Relaxed structures from a DFT study of the reaction SiH2Cl2(g) → SiH2Cl* + Cl* (dissociative adsorption; SiH2Cl goes to the C atom and Cl to the Si atom) at an atom of a step's edge and a top atom bonded to it (bare Si and bare C) on otherwise H-covered 4H-SiC(000-1) with bilayer steps

They can include metastable forms and reference structures, such as a clean host or a free molecule. Learned potentials proposed many of the starting structures, and made any amorphous part.

A slab (C80Cl2H72Si81), relaxed in r2SCAN+rVV10 with the first 96 atoms held:
235
Lattice="12.2996 0 0 0 21.3035 0 0 0 25" pbc="T T F"
H 0 0 6
H 3.075 0 6
H 6.15 0 6
H 9.225 0 6
H 1.537 2.663 6
H 4.612 2.663 6
H 7.687 2.663 6
H 10.762 2.663 6
H 0 5.326 6
H 3.075 5.326 6
H 6.15 5.326 6
H 9.225 5.326 6
H 1.537 7.989 6
H 4.612 7.989 6
H 7.687 7.989 6
H 10.762 7.989 6
H 0 10.652 6
H 3.075 10.652 6
H 6.15 10.652 6
H 9.225 10.652 6
H 1.537 13.315 6
H 4.612 13.315 6
H 7.687 13.315 6
H 10.762 13.315 6
H 0 15.978 6
H 3.075 15.978 6
H 6.15 15.978 6
H 9.225 15.978 6
H 1.537 18.641 6
H 4.612 18.641 6
H 7.687 18.641 6
H 10.762 18.641 6
Si 0 0 7.49
Si 3.075 0 7.49
Si 6.15 0 7.49
Si 9.225 0 7.49
Si 1.537 2.663 7.49
Si 4.612 2.663 7.49
Si 7.687 2.663 7.49
Si 10.762 2.663 7.49
Si 0 5.326 7.49
Si 3.075 5.326 7.49
Si 6.15 5.326 7.49
Si 9.225 5.326 7.49
Si 1.537 7.989 7.49
Si 4.612 7.989 7.49
Si 7.687 7.989 7.49
Si 10.762 7.989 7.49
Si 0 10.652 7.49
Si 3.075 10.652 7.49
Si 6.15 10.652 7.49
Si 9.225 10.652 7.49
Si 1.537 13.315 7.49
Si 4.612 13.315 7.49
Si 7.687 13.315 7.49
Si 10.762 13.315 7.49
Si 0 15.978 7.49
Si 3.075 15.978 7.49
Si 6.15 15.978 7.49
Si 9.225 15.978 7.49
Si 1.537 18.641 7.49
Si 4.612 18.641 7.49
Si 7.687 18.641 7.49
Si 10.762 18.641 7.49
C 0 1.775 8.117
C 3.075 1.775 8.117
C 6.15 1.775 8.117
C 9.225 1.775 8.117
C 1.537 4.438 8.117
C 4.612 4.438 8.117
C 7.687 4.438 8.117
C 10.762 4.438 8.117
C 0 7.101 8.117
C 3.075 7.101 8.117
C 6.15 7.101 8.117
C 9.225 7.101 8.117
C 1.537 9.764 8.117
C 4.612 9.764 8.117
C 7.687 9.764 8.117
C 10.762 9.764 8.117
C 0 12.427 8.117
C 3.075 12.427 8.117
C 6.15 12.427 8.117
C 9.225 12.427 8.117
C 1.537 15.09 8.117
C 4.612 15.09 8.117
C 7.687 15.09 8.117
C 10.762 15.09 8.117
C 0 17.753 8.117
C 3.075 17.753 8.117
C 6.15 17.753 8.117
C 9.225 17.753 8.117
C 1.537 20.416 8.117
C 4.612 20.416 8.117
C 7.687 20.416 8.117
C 10.762 20.416 8.117
Si 0 1.778 10.002
Si 3.075 1.779 10.003
Si 6.15 1.778 10.002
Si 9.225 1.778 10.002
Si 1.538 4.441 9.999
Si 4.612 4.439 9.997
Si 7.688 4.436 9.999
Si 10.763 4.44 9.998
Si 0.001 7.103 10
Si 3.069 7.11 9.999
Si 6.15 7.095 9.998
Si 9.228 7.101 9.999
Si 1.538 9.759 10
Si 4.589 9.773 10.004
Si 7.706 9.764 9.991
Si 10.769 9.761 9.999
Si 0.004 12.421 9.999
Si 3.078 12.423 10.003
Si 6.139 12.424 10.001
Si 9.228 12.424 9.997
Si 1.538 15.088 10.009
Si 4.612 15.088 10.009
Si 7.687 15.089 10.008
Si 10.764 15.088 10.008
Si 0.001 17.746 10.014
Si 3.075 17.746 10.015
Si 6.15 17.746 10.014
Si 9.225 17.746 10.014
Si 1.538 20.422 9.986
Si 4.612 20.422 9.986
Si 7.687 20.422 9.986
Si 10.762 20.422 9.986
C 1.538 0.889 10.591
C 4.612 0.889 10.591
C 7.687 0.889 10.591
C 10.762 0.888 10.591
C 0 3.554 10.591
C 3.075 3.555 10.592
C 6.15 3.554 10.59
C 9.225 3.554 10.592
C 1.537 6.215 10.583
C 4.61 6.218 10.578
C 7.687 6.215 10.586
C 10.762 6.215 10.583
C 0 8.872 10.632
C 3.065 8.871 10.625
C 6.158 8.87 10.626
C 9.229 8.872 10.63
C 1.538 11.532 10.63
C 4.609 11.544 10.642
C 7.688 11.533 10.628
C 10.763 11.532 10.63
C 0 14.193 10.629
C 3.074 14.196 10.629
C 6.151 14.196 10.628
C 9.225 14.194 10.629
C 0 19.537 10.567
C 3.075 19.537 10.567
C 6.15 19.537 10.567
C 9.225 19.536 10.567
C 1.537 16.866 10.664
C 4.613 16.866 10.664
C 7.688 16.866 10.664
C 10.763 16.866 10.664
H 1.538 0.883 11.692
H 4.613 0.885 11.692
H 7.687 0.883 11.692
H 10.762 0.883 11.692
H 0 3.558 11.693
H 3.078 3.56 11.694
H 6.149 3.557 11.691
H 9.225 3.557 11.693
H 1.539 6.202 11.683
H 4.591 6.189 11.676
H 7.698 6.195 11.687
H 10.764 6.198 11.682
H 0 19.583 11.661
H 3.075 19.583 11.661
H 6.15 19.583 11.661
H 9.225 19.583 11.661
Si 6.087 9.167 12.438
Si 0.011 8.863 12.514
Si 3.119 8.9 12.525
Si 9.231 8.861 12.506
Si 1.542 11.509 12.523
Si 7.693 11.542 12.514
Si 10.769 11.511 12.52
Si 0.003 14.169 12.517
Si 3.077 14.167 12.518
Si 6.148 14.172 12.516
Si 9.227 14.175 12.517
Si 4.607 11.487 12.573
Si 1.539 16.839 12.565
Si 4.613 16.84 12.565
Si 7.688 16.841 12.565
Si 10.764 16.841 12.565
H -0.001 7.459 13.035
H 3.119 7.471 13.009
H 9.219 7.46 13.029
C 1.545 9.728 13.119
C 7.689 9.726 13.121
C 10.763 9.729 13.121
C 0.002 12.392 13.117
C 3.07 12.397 13.125
C 6.156 12.399 13.121
C 9.233 12.395 13.119
C 1.539 15.047 13.115
C 4.613 15.048 13.115
C 7.688 15.048 13.114
C 10.765 15.047 13.116
H 5.973 7.214 13.176
C 4.605 9.739 13.156
C 0.001 17.597 13.314
C 3.076 17.598 13.314
C 6.151 17.598 13.314
C 9.226 17.598 13.314
H 0.001 18.688 13.302
H 3.075 18.688 13.302
H 6.151 18.689 13.302
H 9.227 18.689 13.302
H 1.558 9.738 14.218
H 10.762 9.731 14.22
H 7.64 9.758 14.216
H 0.003 12.4 14.218
H 3.059 12.399 14.226
H 6.17 12.405 14.221
H 9.227 12.403 14.219
H 1.539 15.034 14.216
H 4.613 15.035 14.216
H 7.688 15.036 14.215
H 10.764 15.036 14.216
Cl 5.127 4.75 14.311
H 0.001 17.297 14.37
H 3.076 17.297 14.37
H 6.151 17.297 14.37
H 9.225 17.297 14.37
Si 5.584 6.731 14.543
H 4.464 7.456 15.142
Cl 7.249 6.929 15.7

A slab (C80Cl2H72Si81), relaxed in r2SCAN+rVV10 with the first 96 atoms held:
235
Lattice="12.2996 0 0 0 21.3035 0 0 0 25" pbc="T T F"
H 0 0 6
H 3.075 0 6
H 6.15 0 6
H 9.225 0 6
H 1.537 2.663 6
H 4.612 2.663 6
H 7.687 2.663 6
H 10.762 2.663 6
H 0 5.326 6
H 3.075 5.326 6
H 6.15 5.326 6
H 9.225 5.326 6
H 1.537 7.989 6
H 4.612 7.989 6
H 7.687 7.989 6
H 10.762 7.989 6
H 0 10.652 6
H 3.075 10.652 6
H 6.15 10.652 6
H 9.225 10.652 6
H 1.537 13.315 6
H 4.612 13.315 6
H 7.687 13.315 6
H 10.762 13.315 6
H 0 15.978 6
H 3.075 15.978 6
H 6.15 15.978 6
H 9.225 15.978 6
H 1.537 18.641 6
H 4.612 18.641 6
H 7.687 18.641 6
H 10.762 18.641 6
Si 0 0 7.49
Si 3.075 0 7.49
Si 6.15 0 7.49
Si 9.225 0 7.49
Si 1.537 2.663 7.49
Si 4.612 2.663 7.49
Si 7.687 2.663 7.49
Si 10.762 2.663 7.49
Si 0 5.326 7.49
Si 3.075 5.326 7.49
Si 6.15 5.326 7.49
Si 9.225 5.326 7.49
Si 1.537 7.989 7.49
Si 4.612 7.989 7.49
Si 7.687 7.989 7.49
Si 10.762 7.989 7.49
Si 0 10.652 7.49
Si 3.075 10.652 7.49
Si 6.15 10.652 7.49
Si 9.225 10.652 7.49
Si 1.537 13.315 7.49
Si 4.612 13.315 7.49
Si 7.687 13.315 7.49
Si 10.762 13.315 7.49
Si 0 15.978 7.49
Si 3.075 15.978 7.49
Si 6.15 15.978 7.49
Si 9.225 15.978 7.49
Si 1.537 18.641 7.49
Si 4.612 18.641 7.49
Si 7.687 18.641 7.49
Si 10.762 18.641 7.49
C 0 1.775 8.117
C 3.075 1.775 8.117
C 6.15 1.775 8.117
C 9.225 1.775 8.117
C 1.537 4.438 8.117
C 4.612 4.438 8.117
C 7.687 4.438 8.117
C 10.762 4.438 8.117
C 0 7.101 8.117
C 3.075 7.101 8.117
C 6.15 7.101 8.117
C 9.225 7.101 8.117
C 1.537 9.764 8.117
C 4.612 9.764 8.117
C 7.687 9.764 8.117
C 10.762 9.764 8.117
C 0 12.427 8.117
C 3.075 12.427 8.117
C 6.15 12.427 8.117
C 9.225 12.427 8.117
C 1.537 15.09 8.117
C 4.612 15.09 8.117
C 7.687 15.09 8.117
C 10.762 15.09 8.117
C 0 17.753 8.117
C 3.075 17.753 8.117
C 6.15 17.753 8.117
C 9.225 17.753 8.117
C 1.537 20.416 8.117
C 4.612 20.416 8.117
C 7.687 20.416 8.117
C 10.762 20.416 8.117
Si 0 1.779 10.002
Si 3.075 1.779 10.002
Si 6.15 1.779 10.002
Si 9.225 1.779 10.002
Si 1.537 4.44 9.999
Si 4.613 4.44 9.998
Si 7.687 4.441 9.998
Si 10.762 4.441 9.999
Si -0.001 7.102 9.999
Si 3.076 7.101 10
Si 6.149 7.104 10.001
Si 9.225 7.103 9.999
Si 1.535 9.763 9.999
Si 4.613 9.764 9.999
Si 7.689 9.764 9.998
Si 10.761 9.761 9.998
Si 3.075 12.421 10.002
Si 6.15 12.421 10.002
Si 9.226 12.423 9.998
Si 12.298 12.423 9.998
Si 1.537 15.088 10.008
Si 4.613 15.089 10.007
Si 7.688 15.089 10.008
Si 10.762 15.089 10.008
Si 0 17.746 10.014
Si 3.075 17.746 10.015
Si 6.15 17.746 10.014
Si 9.225 17.746 10.014
Si 1.538 20.422 9.986
Si 4.612 20.422 9.986
Si 7.687 20.422 9.986
Si 10.762 20.422 9.986
C 1.537 0.889 10.591
C 4.612 0.889 10.591
C 7.687 0.889 10.591
C 10.762 0.889 10.591
C 0 3.555 10.591
C 3.075 3.555 10.591
C 6.15 3.555 10.591
C 9.224 3.555 10.591
C 1.537 6.217 10.583
C 4.612 6.216 10.583
C 7.687 6.217 10.582
C 10.762 6.216 10.582
C -0.001 8.873 10.628
C 3.078 8.876 10.634
C 6.146 8.881 10.63
C 9.224 8.874 10.629
C 1.536 11.533 10.626
C 4.612 11.526 10.649
C 7.69 11.534 10.626
C 10.762 11.533 10.629
C 0 14.194 10.628
C 3.075 14.194 10.626
C 6.149 14.194 10.625
C 9.225 14.194 10.628
C 0 19.536 10.567
C 3.075 19.536 10.568
C 6.15 19.536 10.567
C 9.225 19.536 10.567
C 1.538 16.865 10.664
C 4.612 16.865 10.664
C 7.687 16.866 10.664
C 10.762 16.866 10.664
H 1.537 0.883 11.692
H 4.612 0.883 11.692
H 7.687 0.883 11.692
H 10.762 0.883 11.692
H 0 3.558 11.692
H 3.075 3.558 11.693
H 6.15 3.559 11.692
H 9.224 3.559 11.692
H 1.536 6.199 11.682
H 4.612 6.197 11.682
H 7.689 6.2 11.682
H 10.762 6.2 11.682
H 0 19.583 11.661
H 3.075 19.583 11.661
H 6.15 19.583 11.661
H 9.225 19.583 11.661
Si 3.067 8.865 12.508
Si 6.16 8.861 12.508
Si 9.225 8.866 12.51
Si 12.296 8.866 12.506
Si 1.534 11.519 12.513
Si 4.615 11.517 12.549
Si 7.691 11.516 12.513
Si 10.762 11.515 12.52
Si 0 14.172 12.517
Si 3.076 14.171 12.513
Si 6.15 14.172 12.512
Si 9.225 14.172 12.517
Si 1.538 16.84 12.566
Si 4.613 16.839 12.566
Si 7.687 16.84 12.565
Si 10.762 16.841 12.565
H 6.145 7.449 12.978
H 0.004 7.465 13.032
H 3.08 7.465 13.036
H 9.222 7.464 13.034
C 1.533 9.738 13.11
C 7.689 9.736 13.113
C 10.762 9.734 13.118
C 0 12.396 13.115
C 3.069 12.395 13.116
C 6.158 12.397 13.112
C 9.225 12.396 13.115
C 1.539 15.046 13.114
C 4.613 15.045 13.113
C 7.687 15.047 13.113
C 10.762 15.048 13.115
C 4.618 9.717 13.204
C 0.001 17.597 13.314
C 3.076 17.596 13.314
C 6.15 17.597 13.314
C 9.225 17.598 13.314
H 0.002 18.688 13.303
H 3.076 18.687 13.303
H 6.149 18.687 13.303
H 9.224 18.688 13.303
H 1.513 9.744 14.208
H 7.693 9.738 14.211
H 10.762 9.733 14.218
H 0.004 12.402 14.216
H 3.053 12.421 14.214
H 6.176 12.42 14.209
H 9.221 12.401 14.216
H 1.541 15.033 14.215
H 4.614 15.028 14.214
H 7.684 15.033 14.214
H 10.762 15.036 14.216
H 0 17.296 14.37
H 3.075 17.295 14.371
H 6.15 17.296 14.37
H 9.224 17.297 14.37
Si 4.498 9.501 15.028
H 3.202 8.945 15.462
Cl 5.892 8.2 15.819
Cl 4.707 11.233 16.15

A slab (C80Cl2H72Si81), relaxed in r2SCAN+rVV10 with the first 96 atoms held:
235
Lattice="12.2996 0 0 0 21.3035 0 0 0 25" pbc="T T F"
H 0 0 6
H 3.075 0 6
H 6.15 0 6
H 9.225 0 6
H 1.537 2.663 6
H 4.612 2.663 6
H 7.687 2.663 6
H 10.762 2.663 6
H 0 5.326 6
H 3.075 5.326 6
H 6.15 5.326 6
H 9.225 5.326 6
H 1.537 7.989 6
H 4.612 7.989 6
H 7.687 7.989 6
H 10.762 7.989 6
H 0 10.652 6
H 3.075 10.652 6
H 6.15 10.652 6
H 9.225 10.652 6
H 1.537 13.315 6
H 4.612 13.315 6
H 7.687 13.315 6
H 10.762 13.315 6
H 0 15.978 6
H 3.075 15.978 6
H 6.15 15.978 6
H 9.225 15.978 6
H 1.537 18.641 6
H 4.612 18.641 6
H 7.687 18.641 6
H 10.762 18.641 6
Si 0 0 7.49
Si 3.075 0 7.49
Si 6.15 0 7.49
Si 9.225 0 7.49
Si 1.537 2.663 7.49
Si 4.612 2.663 7.49
Si 7.687 2.663 7.49
Si 10.762 2.663 7.49
Si 0 5.326 7.49
Si 3.075 5.326 7.49
Si 6.15 5.326 7.49
Si 9.225 5.326 7.49
Si 1.537 7.989 7.49
Si 4.612 7.989 7.49
Si 7.687 7.989 7.49
Si 10.762 7.989 7.49
Si 0 10.652 7.49
Si 3.075 10.652 7.49
Si 6.15 10.652 7.49
Si 9.225 10.652 7.49
Si 1.537 13.315 7.49
Si 4.612 13.315 7.49
Si 7.687 13.315 7.49
Si 10.762 13.315 7.49
Si 0 15.978 7.49
Si 3.075 15.978 7.49
Si 6.15 15.978 7.49
Si 9.225 15.978 7.49
Si 1.537 18.641 7.49
Si 4.612 18.641 7.49
Si 7.687 18.641 7.49
Si 10.762 18.641 7.49
C 0 1.775 8.117
C 3.075 1.775 8.117
C 6.15 1.775 8.117
C 9.225 1.775 8.117
C 1.537 4.438 8.117
C 4.612 4.438 8.117
C 7.687 4.438 8.117
C 10.762 4.438 8.117
C 0 7.101 8.117
C 3.075 7.101 8.117
C 6.15 7.101 8.117
C 9.225 7.101 8.117
C 1.537 9.764 8.117
C 4.612 9.764 8.117
C 7.687 9.764 8.117
C 10.762 9.764 8.117
C 0 12.427 8.117
C 3.075 12.427 8.117
C 6.15 12.427 8.117
C 9.225 12.427 8.117
C 1.537 15.09 8.117
C 4.612 15.09 8.117
C 7.687 15.09 8.117
C 10.762 15.09 8.117
C 0 17.753 8.117
C 3.075 17.753 8.117
C 6.15 17.753 8.117
C 9.225 17.753 8.117
C 1.537 20.416 8.117
C 4.612 20.416 8.117
C 7.687 20.416 8.117
C 10.762 20.416 8.117
Si 0 1.778 10.002
Si 3.075 1.779 10.002
Si 6.15 1.778 10.002
Si 9.225 1.778 10.002
Si 1.537 4.442 9.999
Si 4.611 4.441 9.999
Si 7.688 4.438 9.998
Si 10.763 4.44 9.998
Si 0.002 7.104 10
Si 3.07 7.111 10
Si 6.152 7.095 10
Si 9.228 7.101 9.997
Si 1.539 9.758 10.001
Si 4.586 9.771 10.006
Si 7.705 9.763 9.991
Si 10.77 9.761 9.999
Si 0.004 12.421 9.999
Si 3.078 12.422 10.002
Si 6.138 12.423 10
Si 9.228 12.424 9.997
Si 1.539 15.088 10.009
Si 4.612 15.088 10.009
Si 7.686 15.088 10.008
Si 10.764 15.088 10.008
Si 0.001 17.746 10.015
Si 3.075 17.745 10.015
Si 6.15 17.746 10.015
Si 9.225 17.746 10.014
Si 1.538 20.421 9.986
Si 4.613 20.421 9.986
Si 7.687 20.421 9.986
Si 10.762 20.421 9.986
C 1.538 0.889 10.591
C 4.612 0.889 10.591
C 7.687 0.889 10.591
C 10.763 0.888 10.591
C 0 3.554 10.591
C 3.075 3.555 10.592
C 6.15 3.555 10.592
C 9.225 3.554 10.591
C 1.537 6.214 10.583
C 4.612 6.22 10.584
C 7.69 6.216 10.582
C 10.763 6.215 10.582
C -0.001 8.872 10.632
C 3.063 8.87 10.626
C 6.159 8.868 10.63
C 9.229 8.873 10.629
C 1.538 11.532 10.63
C 4.609 11.544 10.641
C 7.688 11.533 10.628
C 10.763 11.532 10.63
C 0 14.194 10.628
C 3.075 14.196 10.63
C 6.151 14.195 10.629
C 9.225 14.194 10.629
C 0 19.537 10.568
C 3.075 19.536 10.567
C 6.15 19.536 10.568
C 9.225 19.537 10.568
C 1.537 16.866 10.664
C 4.613 16.866 10.664
C 7.688 16.865 10.664
C 10.762 16.866 10.664
H 1.538 0.883 11.692
H 4.612 0.883 11.693
H 7.687 0.883 11.692
H 10.763 0.883 11.692
H 0.001 3.558 11.693
H 3.075 3.559 11.693
H 6.15 3.558 11.694
H 9.225 3.556 11.693
H 1.54 6.204 11.682
H 4.594 6.208 11.683
H 7.699 6.201 11.681
H 10.764 6.199 11.682
H 0 19.583 11.662
H 3.075 19.583 11.661
H 6.15 19.583 11.662
H 9.225 19.583 11.661
Si 6.085 9.178 12.439
Si 0.011 8.865 12.514
Si 3.111 8.886 12.532
Si 9.232 8.863 12.503
Si 1.542 11.508 12.522
Si 7.694 11.543 12.512
Si 10.77 11.512 12.519
Si 0.003 14.169 12.517
Si 3.078 14.163 12.518
Si 6.148 14.168 12.517
Si 9.227 14.175 12.516
Si 4.607 11.477 12.572
Si 1.539 16.837 12.565
Si 4.613 16.837 12.565
Si 7.688 16.84 12.565
Si 10.763 16.84 12.565
H 3.074 7.467 13.015
H 9.226 7.46 13.024
H 12.294 7.461 13.035
C 1.542 9.731 13.118
C 7.689 9.724 13.124
C 10.762 9.73 13.121
C 0.002 12.393 13.116
C 3.071 12.392 13.125
C 6.155 12.395 13.121
C 9.233 12.395 13.119
C 1.54 15.045 13.115
C 4.613 15.045 13.116
C 7.688 15.046 13.115
C 10.764 15.047 13.115
C 4.601 9.727 13.155
C 0.002 17.597 13.314
C 3.076 17.596 13.314
C 6.15 17.597 13.314
C 9.225 17.598 13.313
H 0.003 18.687 13.299
H 3.076 18.686 13.299
H 6.149 18.687 13.299
H 9.225 18.688 13.299
Cl 6.177 6.384 14.018
H 1.556 9.739 14.218
H 10.763 9.735 14.22
H 7.636 9.778 14.218
H 0.003 12.4 14.217
H 3.06 12.392 14.225
H 6.169 12.4 14.221
H 9.227 12.402 14.219
H 1.539 15.033 14.216
H 4.613 15.032 14.217
H 7.688 15.034 14.216
H 10.764 15.036 14.216
H 0.001 17.298 14.371
H 3.075 17.297 14.371
H 6.15 17.298 14.371
H 9.226 17.299 14.371
H 8.433 7.478 15.433
Si 7.086 6.986 15.762
Cl 6.024 8.482 16.634
H 7.104 5.816 16.655
